Relaxed structures: P6/mmm LaZn5(0001) on Fm-3m NaCl(100)

3 cells of LaZn5(0001) on 5 of NaCl(100), with [11-20] along [001]; the film is strained by +2.6% and −1.3% in the plane and −0.5% along its normal. The learned potential PET-MAD placed the film on the substrate, for up to three pairs of terminations. DFT then relaxed up to 6 Å on each side of the interface, with the rest of the substrate held and the rest of the film rigid, and the same atoms of each slab alone.

The interface (35 Cl, 9 La, 35 Na and 45 Zn atoms), relaxed in r2SCAN+rVV10:
124
Lattice="3.9255 3.9255 0 -11.7764 7.8509 0 0 0 43.2" pbc="T T F"
Cl -1.96 1.96 6.501
Cl -5.885 5.886 6.501
Cl -1.96 5.886 6.501
Cl -9.811 9.811 6.501
Cl -5.885 9.811 6.501
Na -3.922 3.925 6.607
Na 0.003 3.925 6.607
Na -11.773 7.85 6.607
Na -7.848 7.85 6.607
Na -3.922 7.85 6.607
Na -1.952 1.968 9.314
Cl -3.923 3.925 9.346
Cl 0.002 3.925 9.346
Na -5.877 5.893 9.314
Na -1.952 5.893 9.314
Cl -11.774 7.85 9.346
Cl -7.848 7.85 9.346
Cl -3.923 7.85 9.346
Na -9.803 9.819 9.314
Na -5.877 9.819 9.314
Na 0 0 12.113
Cl -1.963 1.963 12.113
Cl 1.963 1.963 12.113
Na -3.925 3.925 12.113
Na 0 3.925 12.113
Cl -5.888 5.888 12.113
Cl -1.963 5.888 12.113
Na -7.851 7.851 12.113
Na -3.926 7.851 12.113
Cl -5.888 9.814 12.113
Cl 0 0 14.889
Na -1.963 1.963 14.889
Na 1.963 1.963 14.889
Cl -3.925 3.925 14.889
Cl 0 3.925 14.889
Na -5.888 5.888 14.889
Na -1.963 5.888 14.889
Cl -7.851 7.851 14.889
Cl -3.926 7.851 14.889
Na -5.888 9.814 14.889
Na 0 0 17.664
Cl -1.963 1.963 17.664
Cl 1.963 1.963 17.664
Na -3.925 3.925 17.664
Na 0 3.925 17.664
Cl -5.888 5.888 17.664
Cl -1.963 5.888 17.664
Na -7.851 7.851 17.664
Na -3.926 7.851 17.664
Cl -5.888 9.814 17.664
Na 1.836 1.878 20.432
Na -1.927 1.988 20.404
Cl -3.827 4.032 20.45
Cl 0.022 3.969 20.435
Na -5.862 5.936 20.412
Na -1.857 5.994 20.418
Cl -7.98 7.777 20.447
Cl -3.876 7.881 20.439
Na -5.974 9.692 20.434
Cl -7.929 11.648 20.448
Cl -1.84 2.025 23.086
Cl -5.819 6.043 23.11
Na 0.079 4.055 23.216
Na -3.607 4.252 23.219
Na -8.193 7.587 23.196
Na -3.776 7.953 23.217
Na -8.132 11.436 23.199
Cl 1.611 1.708 23.278
Cl -1.636 6.213 23.302
Cl -6.136 9.475 23.265
La 0.441 1.664 26.243
La -6.147 8.194 26.238
La -1.168 6.619 26.289
Zn -2.102 3.635 26.37
Zn 1.328 4.65 26.356
Zn -7.088 5.162 26.358
Zn -4.148 5.678 26.372
Zn -9.115 7.256 26.375
Zn -8.348 10.481 26.377
Zn -0.36 4.146 28.369
Zn -3.645 7.416 28.375
Zn -8.796 8.812 28.407
Zn -6.823 10.758 28.422
Zn -2.311 2.188 28.464
Zn 2.27 3.522 28.483
Zn -2.96 4.823 28.5
Zn -5.602 5.469 28.459
Zn -8.186 6.129 28.483
La 0.32 1.555 30.504
Zn -1.875 3.745 30.526
Zn 1.194 4.587 30.526
Zn -7.12 5.054 30.526
Zn -4.042 5.904 30.526
La -0.998 6.786 30.51
Zn -9.254 7.226 30.521
La -6.227 8.105 30.509
Zn -8.411 10.304 30.521
Zn -2.303 2.211 32.616
Zn 2.28 3.521 32.598
Zn -0.338 4.173 32.616
Zn -2.954 4.829 32.598
Zn -5.572 5.481 32.616
Zn -8.188 6.138 32.598
Zn -3.611 7.445 32.616
Zn -8.845 8.753 32.616
Zn -6.88 10.715 32.616
Zn -1.897 3.769 34.643
Zn 1.22 4.579 34.646
Zn -7.131 5.078 34.643
Zn -4.014 5.888 34.646
Zn -9.248 7.196 34.646
Zn -8.44 10.312 34.643
La 0.317 1.557 34.722
La -0.991 6.791 34.722
La -6.225 8.1 34.722
Zn -2.301 2.209 36.77
Zn 2.282 3.522 36.818
Zn -0.341 4.172 36.77
Zn -2.952 4.83 36.818
Zn -5.575 5.48 36.77
Zn -8.186 6.138 36.818
Zn -3.609 7.443 36.77
Zn -8.843 8.752 36.77
Zn -6.883 10.714 36.77

The strained slab of P6/mmm LaZn5(0001) alone (9 La and 45 Zn atoms), relaxed in r2SCAN+rVV10:
54
Lattice="3.9255 3.9255 0 -11.7764 7.8509 0 0 0 24" pbc="T T F"
Zn -2.003 3.696 6.735
Zn 1.275 4.617 6.734
Zn -7.115 5.128 6.734
Zn -4.091 5.796 6.733
Zn -9.226 7.2 6.731
Zn -8.436 10.352 6.732
La 0.337 1.586 6.788
La -1.068 6.724 6.784
La -6.217 8.121 6.787
Zn -0.36 4.162 8.8
Zn -3.632 7.43 8.807
Zn -8.846 8.763 8.833
Zn -6.88 10.724 8.834
Zn -2.321 2.199 8.868
Zn 2.265 3.516 8.868
Zn -2.975 4.818 8.866
Zn -5.595 5.47 8.861
Zn -8.203 6.132 8.866
La 0.301 1.55 10.932
Zn -1.892 3.753 10.922
Zn 1.182 4.58 10.923
Zn -7.135 5.053 10.923
Zn -4.043 5.896 10.923
La -1.008 6.785 10.932
Zn -9.274 7.207 10.922
La -6.241 8.093 10.932
Zn -8.434 10.295 10.922
Zn -2.317 2.204 13.018
Zn 2.265 3.514 13
Zn -0.352 4.166 13.018
Zn -2.969 4.823 13
Zn -5.586 5.475 13.018
Zn -8.203 6.131 13
Zn -3.626 7.439 13.018
Zn -8.86 8.747 13.018
Zn -6.895 10.709 13.018
Zn -1.912 3.763 15.045
Zn 1.205 4.573 15.047
Zn -7.146 5.071 15.045
Zn -4.028 5.881 15.047
Zn -9.262 7.19 15.047
Zn -8.454 10.305 15.045
La 0.303 1.551 15.124
La -1.006 6.785 15.124
La -6.239 8.093 15.124
Zn -2.315 2.203 17.171
Zn 2.267 3.515 17.22
Zn -0.356 4.165 17.171
Zn -2.967 4.824 17.22
Zn -5.589 5.474 17.171
Zn -8.201 6.132 17.22
Zn -3.624 7.437 17.171
Zn -8.858 8.745 17.171
Zn -6.898 10.708 17.171

The interface (35 Cl, 9 La, 35 Na and 45 Zn atoms), relaxed in r2SCAN+rVV10:
124
Lattice="3.9255 3.9255 0 -11.7764 7.8509 0 0 0 43.2" pbc="T T F"
Cl -1.96 1.96 6.575
Cl -5.885 5.886 6.575
Cl -1.96 5.886 6.575
Cl -9.811 9.811 6.575
Cl -5.885 9.811 6.575
Na -3.922 3.925 6.681
Na 0.003 3.925 6.681
Na -11.773 7.85 6.681
Na -7.848 7.85 6.681
Na -3.922 7.85 6.681
Na -1.952 1.968 9.389
Cl -3.923 3.925 9.42
Cl 0.002 3.925 9.42
Na -5.877 5.893 9.389
Na -1.952 5.893 9.389
Cl -11.774 7.85 9.42
Cl -7.848 7.85 9.42
Cl -3.923 7.85 9.42
Na -9.803 9.819 9.389
Na -5.877 9.819 9.389
Na 0 0 12.187
Cl -1.963 1.963 12.187
Cl 1.963 1.963 12.187
Na -3.925 3.925 12.187
Na 0 3.925 12.187
Cl -5.888 5.888 12.187
Cl -1.963 5.888 12.187
Na -7.851 7.851 12.187
Na -3.926 7.851 12.187
Cl -5.888 9.814 12.187
Cl 0 0 14.963
Na -1.963 1.963 14.963
Na 1.963 1.963 14.963
Cl -3.925 3.925 14.963
Cl 0 3.925 14.963
Na -5.888 5.888 14.963
Na -1.963 5.888 14.963
Cl -7.851 7.851 14.963
Cl -3.926 7.851 14.963
Na -5.888 9.814 14.963
Na 0 0 17.739
Cl -1.963 1.963 17.739
Cl 1.963 1.963 17.739
Na -3.925 3.925 17.739
Na 0 3.925 17.739
Cl -5.888 5.888 17.739
Cl -1.963 5.888 17.739
Na -7.851 7.851 17.739
Na -3.926 7.851 17.739
Cl -5.888 9.814 17.739
Na -1.981 1.944 20.507
Na 1.965 1.974 20.513
Cl -3.923 3.933 20.506
Cl -0.015 3.903 20.521
Na -5.876 5.921 20.513
Na -1.948 5.883 20.517
Cl -11.765 7.854 20.507
Cl -7.841 7.887 20.511
Cl -3.887 7.857 20.507
Na -5.852 9.825 20.51
Cl -2.012 1.903 23.24
Cl -5.811 9.853 23.25
Na -3.932 3.947 23.26
Na -0.062 3.859 23.337
Cl -1.922 5.882 23.339
Cl -5.839 5.956 23.264
Na -11.739 7.844 23.258
Na -7.783 7.92 23.308
Na -3.844 7.901 23.291
Cl 1.974 1.998 23.352
Zn 1.766 2.352 26.11
Zn 1.314 5.103 26.232
Zn -1.445 5.589 26.171
Zn -4.23 6.115 26.3
Zn -6.902 6.815 26.338
Zn -9.461 7.434 26.291
Zn -4.815 8.693 26.343
Zn -0.122 0.368 26.357
Zn -3.435 3.68 26.353
La -0.636 3.155 28.186
La -7.512 9.409 28.242
La -6.176 4.147 28.259
Zn 2.354 4.097 28.441
Zn 0.294 6.151 28.437
Zn -8.433 6.378 28.447
Zn -5.296 7.15 28.434
Zn -3.15 5.076 28.455
Zn -10.503 8.485 28.457
Zn 1.782 2.325 30.385
Zn -1.477 5.588 30.395
Zn -0.176 0.342 30.549
Zn -3.464 3.625 30.544
Zn 1.095 4.897 30.501
Zn -4.117 6.227 30.501
Zn -6.794 6.838 30.474
Zn -9.347 7.547 30.51
Zn -4.814 8.785 30.47
La -0.852 2.951 32.553
Zn 2.18 3.839 32.566
La -6.086 4.26 32.553
Zn -3.054 5.147 32.566
Zn 0.038 5.986 32.568
Zn -8.288 6.456 32.566
Zn -5.196 7.294 32.568
Zn -10.43 8.603 32.568
La -7.395 9.494 32.553
Zn -0.196 0.333 34.649
Zn 1.106 4.91 34.635
Zn -1.505 5.567 34.649
Zn -4.128 6.218 34.635
Zn -6.739 6.875 34.649
Zn -9.362 7.527 34.635
Zn 1.762 2.298 34.653
Zn -3.472 3.606 34.653
Zn -4.781 8.84 34.653
La -0.85 2.954 36.696
Zn 2.173 3.861 36.723
La -6.084 4.262 36.696
Zn -3.061 5.169 36.723
Zn 0.052 5.975 36.73
Zn -8.295 6.478 36.723
Zn -5.181 7.283 36.73
Zn -10.415 8.592 36.73
La -7.393 9.496 36.696

The strained slab of P6/mmm LaZn5(0001) alone (9 La and 45 Zn atoms), relaxed in r2SCAN+rVV10:
54
Lattice="3.9255 3.9255 0 -11.7764 7.8509 0 0 0 24" pbc="T T F"
Zn -0.174 0.345 6.794
Zn 1.789 2.308 6.785
Zn -3.445 3.616 6.785
Zn 1.135 4.924 6.752
Zn -1.482 5.579 6.794
Zn -4.099 6.232 6.752
Zn -6.716 6.887 6.794
Zn -9.333 7.541 6.752
Zn -4.753 8.85 6.785
La -0.828 2.962 8.759
La -6.062 4.27 8.759
La -7.37 9.504 8.759
Zn 2.178 3.89 8.917
Zn -3.056 5.199 8.917
Zn 0.092 5.958 8.917
Zn -8.29 6.507 8.917
Zn -5.142 7.267 8.917
Zn -10.376 8.575 8.917
Zn -0.173 0.345 10.961
Zn 1.79 2.307 10.952
Zn -3.444 3.615 10.952
Zn 1.135 4.925 10.995
Zn -1.482 5.579 10.961
Zn -4.099 6.233 10.995
Zn -6.716 6.887 10.961
Zn -9.333 7.542 10.995
Zn -4.753 8.85 10.952
La -0.827 2.962 13.042
La -6.061 4.271 13.042
La -7.369 9.505 13.042
Zn 2.206 3.85 13.055
Zn -3.028 5.158 13.055
Zn 0.063 5.997 13.056
Zn -8.262 6.467 13.055
Zn -5.17 7.305 13.056
Zn -10.404 8.614 13.056
Zn -0.171 0.344 15.137
Zn 1.787 2.309 15.141
Zn -3.447 3.617 15.141
Zn 1.131 4.921 15.123
Zn -1.479 5.578 15.137
Zn -4.103 6.229 15.123
Zn -6.713 6.886 15.137
Zn -9.337 7.538 15.123
Zn -4.756 8.851 15.141
La -0.825 2.965 17.185
Zn 2.198 3.872 17.211
La -6.059 4.273 17.185
Zn -3.035 5.18 17.211
Zn 0.078 5.986 17.218
Zn -8.269 6.489 17.211
Zn -5.156 7.294 17.218
Zn -10.39 8.603 17.218
La -7.368 9.507 17.185
